Relaxed structures: ZnSe/ZnS on Zn0.4375Mg0.5625S(001)

Each layer is strained to the substrate's lattice, and an alloy is one quasirandom cell.

Bulk ZnSe, strained in its (001) plane (ZnSe), relaxed in r2SCAN+rVV10:
{"group": "I-4m2", "cell": {"a": 3.907, "c": 5.788}, "sites": [["Se", "2d", 0, 0.5, 0.75], ["Zn", "2a", 0, 0, 0]]}

Bulk ZnS, strained in its (001) plane (ZnS), relaxed in r2SCAN+rVV10:
{"group": "Imm2", "cell": {"a": 3.907, "b": 3.907, "c": 5.175}, "sites": [["S", "2b", 0, 0.5, 0.8749], ["Zn", "2a", 0, 0, 0.1251]]}

A superlattice of the two layers (6 S, 6 Se and 12 Zn atoms), relaxed in r2SCAN:
24
Lattice="3.9075 0 0 0 3.9075 0 0 0 32.887" pbc="T T T"
Zn 0 0 0.7
Se 1.954 0 2.143
Zn 1.954 1.954 3.586
Se 0 1.954 5.031
Zn 0 0 6.476
Se 1.954 0 7.924
Zn 1.954 1.954 9.371
Se 0 1.954 10.815
Zn 0 0 12.26
Se 1.954 0 13.702
Zn 1.954 1.954 15.145
Se 0 1.954 16.587
Zn 0 0 18.034
S 1.954 0 19.333
Zn 1.954 1.954 20.631
S 0 1.954 21.924
Zn 0 0 23.218
S 1.954 0 24.511
Zn 1.954 1.954 25.805
S 0 1.954 27.101
Zn 0 0 28.397
S 1.954 0 29.694
Zn 1.954 1.954 30.991
S 0 1.954 32.29
